Computed properties of Ba6AlSbP (P-6)

Ba6AlSbP was modelled from Ba6GaSb2 (P-62m; itself a constructed crystal) by replacing 50% of the Sb by Bi in an ordered pattern, then replacing Ga by Al, then replacing Bi by P.

How was it computed?
VASP relaxed the cell in r2SCAN, with PBE PAW potentials (Al, P, Sb, Ba_sv_GW), a 520 eV cutoff, Gaussian smearing of 0.1 eV. That geometry also served for the hybrid HSE06 (VASP). A copy was also relaxed with PBEsol (VASP).

Computing times, on virtual CPUs of a shared Intel Xeon server
Method | k-points | One run
r2SCAN (VASP) | 4×4×6 | 4.3 min on 4 CPUs
PBEsol (VASP) | 4×4×6 | 2.7 min on 2 CPUs
HSE06 (VASP) | 4×4×6 | 6.5 min on 16 CPUs
One run is the wall time to compute the 9-atom cell from scratch, at fixed geometry with those k-points, plus any analysis of its bands, orbitals and charges, which differs between methods. HSE06 (VASP) takes its exact exchange from every second k-point along each axis.

The formation energy's elemental references include orthorhombic P. HSE06 tends to make a metal's bands too wide and its moments too large, so a GGA is often nearer to measurement. The density of states is a broadened average over interpolated bands, and can be 20% or more from the value at the Fermi level itself.

Where are the atoms?
{"space_group": "P-6 (No. 174)", "abc_angstrom": [8.857, 8.857, 5.339], "angles": [90, 90, 120], "sites": [["Al", "1a", 0, 0, 0], ["P", "1d", 0.3333, 0.6667, 0.5], ["Sb", "1f", 0.6667, 0.3333, 0.5], ["Ba", "3j", 0.005, 0.4276, 0], ["Ba", "3k", 0.2502, 0.2737, 0.5]]}

What is known of its stability?
At 0 K, the machine-learned potential PET-OMat-S finds a vibration that is very soft or unstable.

What does the calculation predict?
Property | r2SCAN | HSE06 | PBEsol
Formation energy (eV/atom) | −0.719 | n/a | −0.605
Volume per atom (Å³) | 40.31 | n/a | 37.83
Density of states at E_F (states/eV per atom) | 0.72 | 0.56 | 0.77

It has no band gap in r2SCAN, and the states at the Fermi level are mainly Ba d. It has none in HSE06 either. r2SCAN-L in the program VASP has no result, as it failed a test of convergence.